Relaxed structures from a DFT study of interstitial Pt in Si (Fd-3m)

They can include metastable forms, forms that only their symmetry keeps from distorting, and reference structures, such as a clean host or a free molecule. Many lattices were held, and may come from another functional. Learned potentials proposed many of the starting structures, and made any amorphous part.

A supercell with the defect (1 Pt and 216 Si atoms), relaxed in r2SCAN:
217
Lattice="16.3327 0 0 0 0 16.3327 0 -16.3327 0" pbc="T T T"
Si 6.169 -15.606 0.543
Si 3.347 -12.911 0.627
Si 8.866 -2.098 0.627
Si 0.658 -15.656 0.672
Si 11.57 -15.656 0.678
Si 8.873 -12.904 0.698
Si 14.29 -12.93 0.682
Si 0.671 -10.202 0.678
Si 6.121 -10.207 0.678
Si 11.578 -10.199 0.681
Si 3.398 -7.491 0.677
Si 8.847 -7.487 0.682
Si 14.296 -7.481 0.679
Si 0.686 -4.758 0.68
Si 6.12 -4.787 0.672
Si 11.574 -4.774 0.678
Si 3.43 -2.014 0.708
Si 14.286 -2.046 0.677
Si 10.231 -14.281 2.045
Si 15.65 -14.288 2.045
Si 4.731 -14.163 1.995
Si 2.029 -11.561 2.037
Si 12.935 -11.562 2.042
Si 7.495 -11.546 2.045
Si 4.763 -8.845 2.04
Si 10.214 -8.842 2.042
Si 15.647 -8.845 2.04
Si 2.032 -6.137 2.037
Si 7.489 -6.127 2.045
Si 12.932 -6.13 2.04
Si 4.767 -3.444 2.046
Si 10.217 -3.416 2.037
Si 15.641 -3.412 2.038
Si 2.001 -0.677 2.046
Si 7.616 -0.711 1.993
Si 12.932 -0.681 2.04
Pt 5.429 -0.022 2.704
Si 8.886 -15.656 3.397
Si 14.289 -15.651 3.404
Si 0.671 -12.916 3.407
Si 6.121 -12.893 3.398
Si 11.581 -12.92 3.407
Si 3.4 -10.207 3.399
Si 8.856 -10.197 3.407
Si 14.289 -10.202 3.404
Si 0.674 -7.491 3.403
Si 6.126 -7.488 3.404
Si 11.575 -7.488 3.404
Si 3.392 -4.788 3.399
Si 8.861 -4.774 3.407
Si 14.286 -4.77 3.403
Si 0.657 -2.052 3.399
Si 11.571 -2.045 3.399
Si 3.269 -15.618 3.45
Si 6.158 -2.178 3.452
Si 7.458 -14.319 4.736
Si 2.016 -3.428 4.746
Si 12.935 -14.287 4.767
Si 2.019 -14.233 4.819
Si 10.202 -11.575 4.764
Si 15.646 -11.559 4.766
Si 4.768 -11.547 4.771
Si 12.926 -8.852 4.765
Si 2.041 -8.846 4.762
Si 7.49 -8.842 4.767
Si 4.768 -6.127 4.766
Si 10.218 -6.131 4.766
Si 15.643 -6.134 4.763
Si 7.544 -3.425 4.819
Si 12.931 -3.403 4.762
Si 10.23 -0.676 4.771
Si 15.65 -0.677 4.766
Si 4.72 -0.723 4.896
Si 0.672 -15.648 6.137
Si 11.58 -15.648 6.133
Si 8.827 -12.95 6.105
Si 14.292 -12.926 6.129
Si 0.681 -10.205 6.127
Si 6.128 -10.197 6.133
Si 11.563 -10.213 6.125
Si 3.404 -7.487 6.126
Si 8.851 -7.485 6.129
Si 14.285 -7.492 6.127
Si 0.668 -4.776 6.126
Si 6.129 -4.772 6.137
Si 11.572 -4.763 6.127
Si 14.29 -2.041 6.126
Si 6.119 -15.657 6.163
Si 3.421 -12.904 6.151
Si 3.345 -2.098 6.15
Si 8.873 -2.023 6.151
Si 4.768 -14.282 7.508
Si 10.201 -14.29 7.478
Si 15.646 -14.288 7.495
Si 2.042 -11.556 7.498
Si 7.487 -11.576 7.478
Si 12.928 -11.568 7.486
Si 4.765 -8.842 7.491
Si 10.209 -8.849 7.486
Si 15.651 -8.846 7.487
Si 2.04 -6.128 7.485
Si 7.489 -6.131 7.495
Si 12.93 -6.126 7.487
Si 4.76 -3.417 7.495
Si 10.221 -3.402 7.498
Si 15.649 -3.404 7.485
Si 2.027 -0.685 7.495
Si 7.494 -0.676 7.508
Si 12.935 -0.68 7.491
Si 3.4 -15.656 8.849
Si 11.562 -12.93 8.841
Si 8.847 -10.215 8.841
Si 14.29 -10.208 8.847
Si 0.679 -7.486 8.849
Si 11.568 -7.487 8.847
Si 14.291 -4.766 8.849
Si 6.121 -2.045 8.849
Si 14.289 -15.651 8.852
Si 8.855 -15.649 8.858
Si 0.681 -12.928 8.85
Si 6.128 -12.922 8.859
Si 3.403 -10.198 8.857
Si 6.126 -7.488 8.852
Si 3.4 -4.775 8.854
Si 8.848 -4.763 8.85
Si 0.67 -2.044 8.854
Si 11.579 -2.041 8.857
Si 2.041 -14.292 10.209
Si 7.49 -14.287 10.213
Si 12.925 -14.289 10.201
Si 4.764 -11.563 10.213
Si 10.209 -11.568 10.205
Si 15.651 -11.567 10.208
Si 7.488 -8.852 10.201
Si 2.04 -8.84 10.214
Si 12.931 -8.846 10.208
Si 4.763 -6.131 10.21
Si 10.21 -6.126 10.208
Si 15.653 -6.124 10.209
Si 2.038 -3.406 10.205
Si 7.485 -3.403 10.209
Si 12.937 -3.404 10.214
Si 4.763 -0.682 10.209
Si 10.214 -0.68 10.212
Si 15.646 -0.681 10.21
Si 0.674 -15.653 11.564
Si 6.126 -15.651 11.567
Si 11.575 -15.652 11.566
Si 3.404 -12.93 11.568
Si 8.85 -12.926 11.571
Si 14.284 -12.929 11.563
Si 0.679 -10.207 11.569
Si 6.125 -10.202 11.566
Si 11.569 -10.208 11.568
Si 3.401 -7.481 11.576
Si 8.848 -7.493 11.563
Si 14.291 -7.486 11.569
Si 0.68 -4.764 11.572
Si 6.124 -4.77 11.564
Si 11.57 -4.765 11.569
Si 3.398 -2.046 11.564
Si 8.847 -2.041 11.568
Si 14.296 -2.044 11.575
Si 4.768 -14.288 12.927
Si 10.219 -14.288 12.922
Si 15.643 -14.292 12.92
Si 2.04 -11.57 12.927
Si 7.489 -11.557 12.922
Si 12.931 -11.567 12.928
Si 4.763 -8.845 12.925
Si 10.21 -8.846 12.928
Si 15.653 -8.845 12.93
Si 2.042 -6.118 12.936
Si 7.485 -6.134 12.92
Si 12.932 -6.124 12.93
Si 4.76 -3.411 12.918
Si 10.207 -3.404 12.927
Si 15.659 -3.403 12.936
Si 2.033 -0.684 12.918
Si 7.489 -0.677 12.927
Si 12.932 -0.681 12.925
Si 3.393 -15.656 14.268
Si 14.286 -15.653 14.286
Si 8.862 -15.648 14.281
Si 0.667 -12.93 14.279
Si 6.129 -12.915 14.281
Si 11.573 -12.928 14.292
Si 3.4 -10.203 14.283
Si 8.849 -10.204 14.292
Si 14.291 -10.207 14.29
Si 0.68 -7.484 14.291
Si 6.124 -7.491 14.286
Si 11.57 -7.486 14.29
Si 3.402 -4.757 14.298
Si 8.847 -4.777 14.279
Si 14.293 -4.765 14.291
Si 6.121 -2.05 14.269
Si 0.687 -2.042 14.298
Si 11.574 -2.044 14.283
Si 2.016 -14.309 15.626
Si 7.545 -14.232 15.624
Si 4.759 -11.562 15.641
Si 2.038 -8.849 15.648
Si 4.76 -6.136 15.643
Si 7.467 -3.428 15.626
Si 12.928 -3.406 15.648
Si 4.768 -0.675 15.612
Si 10.215 -0.685 15.641
Si 15.641 -0.684 15.643
Si 12.931 -14.292 15.651
Si 10.221 -11.556 15.651
Si 15.649 -11.57 15.65
Si 7.485 -8.846 15.651
Si 12.936 -8.841 15.65
Si 10.207 -6.128 15.65
Si 15.658 -6.119 15.651
Si 2.061 -3.383 15.672
